Relaxed crystal structures

Os2VSi (Fm-3m), relaxed in r2SCAN:
{"group": "Fm-3m", "cell": {"a": 5.937}, "sites": [["V", "4a", 0, 0, 0], ["Si", "4b", 0.5, 0.5, 0.5], ["Os", "8c", 0.25, 0.25, 0.25]]}

Be2Si8C9 (P-4m2), relaxed in r2SCAN:
{"group": "P-4m2", "cell": {"a": 3.073, "c": 39.3}, "sites": [["C", "1a", 0, 0, 0], ["C", "1c", 0.5, 0.5, 0.5], ["C", "2f", 0.5, 0.5, 0.0546], ["C", "2e", 0, 0, 0.1114], ["C", "2f", 0.5, 0.5, 0.1669], ["C", "2e", 0, 0, 0.2225], ["C", "2f", 0.5, 0.5, 0.278], ["C", "2e", 0, 0, 0.3335], ["C", "2f", 0.5, 0.5, 0.389], ["C", "2e", 0, 0, 0.4445], ["Be", "2g", 0, 0.5, 0.0246], ["Be", "2g", 0, 0.5, 0.9692], ["Si", "2g", 0, 0.5, 0.0838], ["Si", "2g", 0, 0.5, 0.8608], ["Si", "2g", 0, 0.5, 0.1947], ["Si", "2g", 0, 0.5, 0.7498], ["Si", "2g", 0, 0.5, 0.3057], ["Si", "2g", 0, 0.5, 0.6388], ["Si", "2g", 0, 0.5, 0.4167], ["Si", "2g", 0, 0.5, 0.5278]]}

Be4Si2PN7 (C2), relaxed in r2SCAN:
{"group": "C2", "cell": {"a": 8.981, "b": 4.022, "c": 6.334, "beta": 98.26}, "sites": [["P", "2a", 0, 0, 0], ["Be", "4c", 0.2829, -0.018, 0.8651], ["Be", "4c", 0.5732, -0.0168, 0.7215], ["Si", "4c", 0.8576, -0.0093, 0.572], ["N", "4c", 0.1373, 0.2243, 0.933], ["N", "4c", 0.4303, 0.2515, 0.7957], ["N", "4c", 0.7138, 0.2361, 0.6391], ["N", "2b", 0, 0.2372, 0.5]]}

Be3Si4CN6 (R3), relaxed in r2SCAN:
{"group": "R3", "cell": {"a": 7.683, "c": 7.099}, "sites": [["C", "3a", 0, 0, 0], ["Si", "3a", 0, 0, 0.2611], ["Si", "9b", 0.0498, 0.8048, 0.9138], ["Be", "9b", 0.1423, 0.4292, 0.2524], ["N", "9b", 0.1466, 0.4301, 0.0025], ["N", "9b", 0.7129, 0.1395, 0.0011]]}

Be4SiC3 (P-4m2), relaxed in r2SCAN:
{"group": "P-4m2", "cell": {"a": 3.056, "c": 26.124}, "sites": [["C", "1a", 0, 0, 0], ["C", "1d", 0, 0, 0.5], ["C", "2f", 0.5, 0.5, 0.0827], ["C", "2e", 0, 0, 0.1654], ["C", "2f", 0.5, 0.5, 0.2481], ["C", "2e", 0, 0, 0.3303], ["C", "2f", 0.5, 0.5, 0.4162], ["Be", "2g", 0, 0.5, 0.0413], ["Be", "2g", 0, 0.5, 0.9586], ["Be", "2g", 0, 0.5, 0.1238], ["Be", "2g", 0, 0.5, 0.8757], ["Be", "2g", 0, 0.5, 0.2059], ["Be", "2g", 0, 0.5, 0.7923], ["Be", "2g", 0, 0.5, 0.2864], ["Be", "2g", 0, 0.5, 0.7067], ["Si", "2g", 0, 0.5, 0.3745], ["Si", "2g", 0, 0.5, 0.5419]]}

Be2Si8C9 (P-4m2), relaxed in r2SCAN:
{"group": "P-4m2", "cell": {"a": 3.075, "c": 78.511}, "sites": [["C", "1a", 0, 0, 0], ["C", "1d", 0, 0, 0.5], ["C", "2f", 0.5, 0.5, 0.0275], ["C", "2e", 0, 0, 0.0548], ["C", "2f", 0.5, 0.5, 0.0833], ["C", "2e", 0, 0, 0.1111], ["C", "2f", 0.5, 0.5, 0.1389], ["C", "2e", 0, 0, 0.1667], ["C", "2f", 0.5, 0.5, 0.1945], ["C", "2e", 0, 0, 0.2222], ["C", "2f", 0.5, 0.5, 0.25], ["C", "2e", 0, 0, 0.2778], ["C", "2f", 0.5, 0.5, 0.3056], ["C", "2e", 0, 0, 0.3333], ["C", "2f", 0.5, 0.5, 0.3611], ["C", "2e", 0, 0, 0.3889], ["C", "2f", 0.5, 0.5, 0.4167], ["C", "2e", 0, 0, 0.4444], ["C", "2f", 0.5, 0.5, 0.4722], ["Be", "2g", 0, 0.5, 0.0133], ["Be", "2g", 0, 0.5, 0.9858], ["Be", "2g", 0, 0.5, 0.0402], ["Be", "2g", 0, 0.5, 0.9574], ["Si", "2g", 0, 0.5, 0.0695], ["Si", "2g", 0, 0.5, 0.9028], ["Si", "2g", 0, 0.5, 0.125], ["Si", "2g", 0, 0.5, 0.8472], ["Si", "2g", 0, 0.5, 0.1806], ["Si", "2g", 0, 0.5, 0.7917], ["Si", "2g", 0, 0.5, 0.2361], ["Si", "2g", 0, 0.5, 0.7361], ["Si", "2g", 0, 0.5, 0.2917], ["Si", "2g", 0, 0.5, 0.6805], ["Si", "2g", 0, 0.5, 0.3472], ["Si", "2g", 0, 0.5, 0.625], ["Si", "2g", 0, 0.5, 0.4028], ["Si", "2g", 0, 0.5, 0.5694], ["Si", "2g", 0, 0.5, 0.4583], ["Si", "2g", 0, 0.5, 0.5139]]}

Be2Si8C9 (P3m1), relaxed in r2SCAN:
{"group": "P3m1", "cell": {"a": 3.081, "c": 22.878}, "sites": [["C", "1a", 0, 0, 0], ["Si", "1a", 0, 0, 0.0832], ["C", "1b", "1/3", "2/3", 0.1103], ["Si", "1b", "1/3", "2/3", 0.1939], ["C", "1c", "2/3", "1/3", 0.2202], ["Si", "1c", "2/3", "1/3", 0.3038], ["C", "1a", 0, 0, 0.3302], ["Si", "1a", 0, 0, 0.4138], ["C", "1b", "1/3", "2/3", 0.4402], ["Si", "1b", "1/3", "2/3", 0.5238], ["C", "1c", "2/3", "1/3", 0.5502], ["Si", "1c", "2/3", "1/3", 0.6338], ["C", "1a", 0, 0, 0.6602], ["Si", "1a", 0, 0, 0.7438], ["C", "1b", "1/3", "2/3", 0.7702], ["Si", "1b", "1/3", "2/3", 0.8539], ["C", "1c", "2/3", "1/3", 0.8799], ["Be", "1c", "2/3", "1/3", 0.9542], ["Be", "1b", "1/3", "2/3", 1.006]]}
